Relaxed crystal structures

Rb6HgS4 (P63mc), relaxed in r2SCAN+rVV10:
{"group": "P6_3mc", "cell": {"a": 10.342, "c": 7.878}, "sites": [["Rb", "6c", 0.1488, 0.8512, 0], ["Rb", "6c", 0.4731, 0.5269, 0.3213], ["Hg", "2b", "1/3", "2/3", 0.6987], ["S", "2b", "1/3", "2/3", 0.0342], ["S", "6c", 0.1936, 0.8064, 0.6001]]}

Rb6HgSe4 (P63mc), relaxed in r2SCAN+rVV10:
{"group": "P6_3mc", "cell": {"a": 10.729, "c": 8.105}, "sites": [["Rb", "6c", 0.1493, 0.8507, 0], ["Rb", "6c", 0.4756, 0.5244, 0.3187], ["Hg", "2b", "1/3", "2/3", 0.695], ["Se", "2b", "1/3", "2/3", 0.0346], ["Se", "6c", 0.1931, 0.8069, 0.5952]]}

Rb6MoN4 (P63mc), relaxed in r2SCAN+rVV10:
{"group": "P6_3mc", "cell": {"a": 9.066, "c": 7.113}, "sites": [["Rb", "6c", 0.1457, 0.8543, 0], ["Rb", "6c", 0.4599, 0.5401, 0.3138], ["Mo", "2b", "1/3", "2/3", 0.7195], ["N", "2b", "1/3", "2/3", 0.9844], ["N", "6c", 0.2189, 0.7811, 0.6344]]}

Rb4Au3Se3Br (P-6m2), relaxed in r2SCAN+rVV10:
{"group": "P-6m2", "cell": {"a": 9.078, "c": 5.022}, "sites": [["Rb", "1a", 0, 0, 0], ["Rb", "3j", 0.4971, 0.5029, 0], ["Au", "3k", 0.123, 0.877, 0.5], ["Se", "3k", 0.8218, 0.1782, 0.5], ["Br", "1d", "1/3", "2/3", 0.5]]}

Rb6ZnS4 (P63mc), relaxed in r2SCAN+rVV10:
{"group": "P6_3mc", "cell": {"a": 10.105, "c": 7.896}, "sites": [["Rb", "6c", 0.1465, 0.8535, 0], ["Rb", "6c", 0.4719, 0.5281, 0.3166], ["Zn", "2b", "1/3", "2/3", 0.7036], ["S", "2b", "1/3", "2/3", 0.0101], ["S", "6c", 0.2015, 0.7985, 0.6089]]}

Rb4Be3P3Br (P-6m2), relaxed in r2SCAN+rVV10:
{"group": "P-6m2", "cell": {"a": 8.601, "c": 5.249}, "sites": [["Rb", "1a", 0, 0, 0], ["Rb", "3j", 0.5038, 0.4962, 0], ["Be", "3k", 0.1003, 0.8997, 0.5], ["P", "3k", 0.8461, 0.1539, 0.5], ["Br", "1d", "1/3", "2/3", 0.5]]}

Na4Be3P3Br (P-6m2), relaxed in r2SCAN+rVV10:
{"group": "P-6m2", "cell": {"a": 7.828, "c": 4.354}, "sites": [["Na", "1a", 0, 0, 0], ["Na", "3j", 0.5199, 0.4801, 0], ["Be", "3k", 0.1203, 0.8797, 0.5], ["P", "3k", 0.8338, 0.1662, 0.5], ["Br", "1d", "1/3", "2/3", 0.5]]}

Rb4Ag2CdTe4 (Amm2), relaxed in r2SCAN+rVV10:
{"group": "Amm2", "cell": {"a": 5.138, "b": 9.569, "c": 16.385}, "sites": [["Rb", "2a", 0, 0, -0.0138], ["Rb", "2a", 0, 0, 0.5], ["Rb", "4d", 0, 0.7688, 0.7449], ["Cd", "2b", 0.5, 0, 0.1567], ["Ag", "4e", 0.5, 0.2388, 0.9128], ["Te", "2b", 0.5, 0, 0.8217], ["Te", "4e", 0.5, 0.2566, 0.0808], ["Te", "2b", 0.5, 0, 0.3295]]}

Rb4Li2CdTe4 (Amm2), relaxed in r2SCAN+rVV10:
{"group": "Amm2", "cell": {"a": 5.13, "b": 9.636, "c": 16.461}, "sites": [["Rb", "2a", 0, 0, -0.0138], ["Rb", "2a", 0, 0, 0.5031], ["Rb", "4d", 0, 0.7773, 0.7359], ["Cd", "2b", 0.5, 0, 0.1551], ["Li", "4e", 0.5, 0.2394, 0.9056], ["Te", "2b", 0.5, 0, 0.8263], ["Te", "4e", 0.5, 0.2498, 0.0726], ["Te", "2b", 0.5, 0, 0.326]]}

Rb6HgTe4 (P63mc), relaxed in r2SCAN+rVV10:
{"group": "P6_3mc", "cell": {"a": 11.473, "c": 8.384}, "sites": [["Rb", "6c", 0.1504, 0.8496, 0], ["Rb", "6c", 0.4809, 0.5191, 0.3044], ["Hg", "2b", "1/3", "2/3", 0.6795], ["Te", "2b", "1/3", "2/3", 0.0266], ["Te", "6c", 0.1936, 0.8064, 0.5774]]}
